Relaxed structures: I-42d SiO2(110) on P63/mmc BN(0001)

3 cells of SiO2(110) on 14 of BN(0001), with [1-1-1] along [11-20]; the film is strained by +1.7% and −1.4% in the plane and −0.9% along its normal. The learned potential PET-MAD placed the film on the substrate, for up to three pairs of terminations. DFT then relaxed up to 6 Å on each side of the interface, with the rest of the substrate held and the rest of the film rigid, and the same atoms of each slab alone.

The interface (84 B, 84 N, 66 O and 33 Si atoms), relaxed in r2SCAN+rVV10:
267
Lattice="-5.0046 0 0 1.2511 -15.1693 0 0 0 50.4" pbc="T T F"
N -2.486 -14.447 6.724
N 0.016 -14.447 6.724
B -3.737 -13.725 6.724
B -1.234 -13.725 6.724
N -3.737 -12.28 6.724
N -1.235 -12.28 6.724
B -2.486 -11.557 6.724
B 0.017 -11.557 6.724
N -2.486 -10.113 6.724
N 0.016 -10.113 6.724
B -3.737 -9.39 6.724
B -1.235 -9.39 6.724
N -3.737 -7.946 6.724
N -1.235 -7.946 6.724
B -2.486 -7.223 6.724
B 0.017 -7.223 6.724
N -2.486 -5.779 6.724
N 0.016 -5.779 6.724
B -3.737 -5.056 6.724
B -1.234 -5.056 6.724
N -3.737 -3.611 6.724
N -1.235 -3.611 6.724
B -2.486 -2.889 6.724
B 0.017 -2.889 6.724
N -2.486 -1.444 6.724
N 0.016 -1.444 6.724
B -3.737 -0.722 6.724
B -1.234 -0.722 6.724
B -2.512 -14.456 10.047
B -0.01 -14.456 10.047
N -3.763 -13.734 10.047
N -1.261 -13.734 10.047
B -3.763 -12.289 10.047
B -1.261 -12.289 10.047
N -2.512 -11.567 10.047
N -0.01 -11.567 10.047
B -2.512 -10.122 10.047
B -0.01 -10.122 10.047
N -3.763 -9.4 10.047
N -1.261 -9.4 10.047
B -3.763 -7.955 10.047
B -1.261 -7.955 10.047
N -2.512 -7.233 10.047
N -0.01 -7.233 10.047
B -2.512 -5.788 10.047
B -0.01 -5.788 10.047
N -3.763 -5.066 10.047
N -1.261 -5.066 10.047
B -3.763 -3.621 10.047
B -1.261 -3.621 10.047
N -2.512 -2.898 10.047
N -0.01 -2.898 10.047
B -2.512 -1.454 10.047
B -0.01 -1.454 10.047
N -3.763 -0.732 10.047
N -1.261 -0.732 10.047
N -2.502 -14.447 13.416
N 0 -14.447 13.416
B -3.753 -13.725 13.416
B -1.251 -13.725 13.416
N -3.753 -12.28 13.416
N -1.251 -12.28 13.416
B -2.502 -11.558 13.416
B 0 -11.558 13.416
N -2.502 -10.113 13.416
N 0 -10.113 13.416
B -3.753 -9.39 13.416
B -1.251 -9.39 13.416
N -3.753 -7.946 13.416
N -1.251 -7.946 13.416
B -2.502 -7.224 13.416
B 0 -7.224 13.416
N -2.502 -5.779 13.416
N 0 -5.779 13.416
B -3.753 -5.056 13.416
B -1.251 -5.056 13.416
N -3.753 -3.612 13.416
N -1.251 -3.612 13.416
B -2.502 -2.889 13.416
B 0 -2.889 13.416
N -2.502 -1.445 13.416
N 0 -1.445 13.416
B -3.753 -0.722 13.416
B -1.251 -0.722 13.416
B -2.502 -14.447 16.651
B 0 -14.447 16.651
N -3.753 -13.725 16.651
N -1.251 -13.725 16.651
B -3.753 -12.28 16.651
B -1.251 -12.28 16.651
N -2.502 -11.558 16.651
N 0 -11.558 16.651
B -2.502 -10.113 16.651
B 0 -10.113 16.651
N -3.753 -9.39 16.651
N -1.251 -9.39 16.651
B -3.753 -7.946 16.651
B -1.251 -7.946 16.651
N -2.502 -7.224 16.651
N 0 -7.224 16.651
B -2.502 -5.779 16.651
B 0 -5.779 16.651
N -3.753 -5.056 16.651
N -1.251 -5.056 16.651
B -3.753 -3.612 16.651
B -1.251 -3.612 16.651
N -2.502 -2.889 16.651
N 0 -2.889 16.651
B -2.502 -1.445 16.651
B 0 -1.445 16.651
N -3.753 -0.722 16.651
N -1.251 -0.722 16.651
N -2.503 -14.454 19.922
N 0.001 -14.448 19.924
N -2.501 -5.786 19.944
N -0.002 -5.784 19.939
B -3.753 -5.065 19.91
B -1.252 -5.059 19.909
N -3.754 -3.622 19.861
N -1.252 -3.615 19.86
B -2.505 -2.894 19.856
B 0.001 -2.894 19.853
N -2.501 -1.449 19.853
N -0.003 -1.45 19.859
B -3.754 -0.729 19.877
B -1.252 -0.723 19.877
B -3.751 -13.728 19.956
B -1.252 -13.73 19.956
N -3.754 -12.284 20.017
N -1.248 -12.286 20.007
B -2.5 -11.566 20.04
B -0.001 -11.562 20.032
N -3.754 -7.951 20.036
N -1.249 -7.951 20.028
B -2.501 -7.231 20.007
B 0 -7.229 19.996
N -2.5 -10.12 20.064
N 0.002 -10.116 20.07
B -3.75 -9.397 20.061
B -1.251 -9.396 20.06
N -2.482 -2.937 22.928
B -3.728 -3.642 23.035
B -1.236 -3.647 23.046
B -2.489 -1.487 23.017
B 0.018 -1.472 23.014
N -3.737 -0.762 23.02
N -3.728 -5.09 23.148
N 0.018 -2.926 23.056
N -1.237 -0.76 23.057
B -2.482 -14.494 23.191
B -0.006 -14.482 23.213
B -2.48 -5.827 23.22
N -1.224 -5.098 23.203
N -3.744 -13.763 23.253
N -1.248 -13.786 23.343
N -2.493 -11.586 23.335
N -2.491 -7.253 23.3
B -3.697 -12.333 23.37
B 0.035 -5.761 23.36
B -2.478 -10.162 23.486
N -3.738 -9.403 23.506
B -3.7 -7.965 23.5
B 0.017 -10.112 23.625
N -1.237 -9.442 23.642
N 0.076 -11.616 23.824
B -1.343 -12.386 23.874
N 0.073 -7.184 23.884
B -1.359 -7.972 23.98
O -1.488 -12.383 25.435
O -1.592 -7.757 25.485
Si 0.007 -11.904 25.653
Si -0.177 -7.069 25.721
O -2.452 -2.178 25.687
Si -1.024 -1.881 26.102
O -0.016 -5.539 26.189
O -0.337 -0.445 26.209
O 0.455 -10.507 26.286
O 0.91 -13.012 26.407
O -4.283 -7.95 26.73
O -0.013 -2.963 26.706
Si 0.697 -14.374 27.231
Si -0.232 -4.433 27.347
Si 0.314 -9.371 27.403
O -0.787 -14.488 27.846
O -1.195 -9.431 27.938
O -1.736 -4.549 27.899
O -3.302 -14.519 28.482
O -3.709 -9.637 28.65
O -4.223 -4.596 28.592
Si -1.818 -14.278 29.059
Si -2.226 -9.251 29.148
Si -2.737 -4.231 29.117
O -1.715 -12.763 29.611
O -2.158 -7.707 29.612
O -2.615 -2.691 29.605
O -2.765 -0.152 30.266
O -1.872 -10.237 30.378
O -2.361 -5.179 30.37
Si -2.095 -11.774 30.827
Si -2.512 -6.718 30.827
Si -2.929 -1.661 30.827
O -3.616 -12.038 31.295
O -4.033 -6.982 31.295
O -4.45 -1.925 31.295
O -1.114 -12.045 32.079
O -1.531 -6.989 32.079
O -1.948 -1.932 32.079
Si 0.406 -11.775 32.547
Si -0.011 -6.718 32.547
Si -0.428 -1.662 32.547
O 0.563 -10.245 33.037
O 0.146 -5.189 33.037
O -0.271 -0.132 33.037
O 0.778 -12.773 33.76
O 0.361 -7.716 33.76
O -0.056 -2.66 33.76
Si 0.615 -14.303 34.251
Si 0.198 -9.246 34.251
Si -0.219 -4.19 34.251
O -0.905 -14.566 34.719
O -1.322 -9.51 34.719
O -1.739 -4.453 34.719
O -3.408 -14.573 35.503
O -3.825 -9.517 35.503
O -4.242 -4.46 35.503
Si -1.888 -14.303 35.971
Si -2.305 -9.246 35.971
Si -2.722 -4.19 35.971
O -1.731 -12.773 36.461
O -2.148 -7.717 36.461
O -2.565 -2.661 36.461
O -1.933 -10.245 37.184
O -2.35 -5.188 37.184
O -2.767 -0.132 37.184
Si -2.095 -11.774 37.674
Si -2.512 -6.718 37.674
Si -2.929 -1.661 37.674
O -3.616 -12.038 38.143
O -4.033 -6.982 38.143
O -4.45 -1.925 38.143
O -1.117 -12.036 38.935
O -1.534 -6.98 38.935
O -1.951 -1.923 38.935
Si 0.41 -11.797 39.403
Si -0.007 -6.74 39.403
Si -0.424 -1.684 39.403
O 0.605 -10.293 39.95
O 0.188 -5.236 39.95
O -0.229 -0.18 39.95
O 0.766 -12.822 40.592
O 0.349 -7.766 40.592
O -0.068 -2.71 40.592
Si 0.662 -14.333 41.146
Si 0.245 -9.277 41.146
Si -0.172 -4.221 41.146
O -0.842 -14.65 41.66
O -1.259 -9.594 41.66
O -1.676 -4.538 41.66
O -3.299 -14.465 42.373
O -3.716 -9.408 42.373
O -4.133 -4.352 42.373
Si -1.841 -13.864 42.658
Si -2.258 -8.808 42.658
Si -2.675 -3.751 42.658
O -1.457 -12.707 43.548
O -1.875 -7.651 43.548
O -2.292 -2.594 43.548

The strained slab of I-42d SiO2(110) alone (66 O and 33 Si atoms), relaxed in r2SCAN+rVV10:
99
Lattice="-5.0046 0 0 1.2511 -15.1693 0 0 0 32" pbc="T T F"
O -1.244 -12.319 6.828
O -2.077 -2.215 6.83
O -1.687 -7.274 6.852
Si -0.024 -11.902 7.617
Si -0.46 -6.847 7.623
Si -0.858 -1.791 7.616
O 0.501 -10.416 7.904
O 0.075 -5.361 7.9
O -0.333 -0.304 7.902
O 0.88 -12.885 8.521
O 0.452 -7.828 8.521
O 0.047 -2.772 8.52
Si 0.659 -14.392 9.07
Si 0.236 -9.334 9.07
Si -0.178 -4.278 9.069
O -0.85 -14.589 9.602
O -1.273 -9.537 9.601
O -1.686 -4.474 9.602
O -3.356 -14.641 10.321
O -3.78 -9.579 10.322
O -4.192 -4.528 10.319
Si -1.857 -14.342 10.83
Si -2.279 -9.285 10.83
Si -2.693 -4.229 10.83
O -1.729 -12.811 11.33
O -2.146 -7.754 11.329
O -2.564 -2.697 11.329
O -1.925 -10.281 12.053
O -2.339 -5.225 12.053
O -2.754 -0.168 12.054
Si -2.094 -11.81 12.543
Si -2.511 -6.754 12.543
Si -2.928 -1.697 12.543
O -3.614 -12.074 13.012
O -4.031 -7.017 13.012
O -4.448 -1.961 13.012
O -1.112 -12.081 13.796
O -1.529 -7.024 13.796
O -1.947 -1.968 13.796
Si 0.408 -11.81 14.264
Si -0.009 -6.754 14.264
Si -0.426 -1.698 14.264
O 0.565 -10.281 14.754
O 0.148 -5.224 14.754
O -0.269 -0.168 14.754
O 0.78 -12.809 15.477
O 0.363 -7.752 15.477
O -0.054 -2.696 15.477
Si 0.617 -14.338 15.967
Si 0.2 -9.282 15.967
Si -0.217 -4.225 15.967
O -0.903 -14.602 16.436
O -1.32 -9.545 16.436
O -1.737 -4.489 16.436
O -3.406 -14.609 17.22
O -3.823 -9.553 17.22
O -4.24 -4.496 17.22
Si -1.886 -14.339 17.688
Si -2.303 -9.282 17.688
Si -2.72 -4.226 17.688
O -1.729 -12.809 18.178
O -2.146 -7.753 18.178
O -2.563 -2.696 18.178
O -1.931 -10.28 18.901
O -2.348 -5.224 18.901
O -2.765 -0.167 18.901
Si -2.094 -11.81 19.391
Si -2.511 -6.754 19.391
Si -2.928 -1.697 19.391
O -3.614 -12.074 19.86
O -4.031 -7.017 19.86
O -4.448 -1.961 19.86
O -1.115 -12.072 20.652
O -1.532 -7.016 20.652
O -1.949 -1.959 20.652
Si 0.412 -11.832 21.12
Si -0.005 -6.776 21.12
Si -0.422 -1.719 21.12
O 0.607 -10.329 21.667
O 0.19 -5.272 21.667
O -0.227 -0.216 21.667
O 0.768 -12.858 22.308
O 0.351 -7.802 22.308
O -0.066 -2.745 22.308
Si 0.664 -14.369 22.862
Si 0.247 -9.313 22.862
Si -0.17 -4.256 22.862
O -0.84 -14.686 23.377
O -1.257 -9.63 23.377
O -1.674 -4.573 23.377
O -3.297 -14.5 24.089
O -3.715 -9.444 24.089
O -4.132 -4.388 24.089
Si -1.839 -13.9 24.375
Si -2.256 -8.843 24.375
Si -2.673 -3.787 24.375
O -1.456 -12.743 25.265
O -1.873 -7.687 25.265
O -2.29 -2.63 25.265
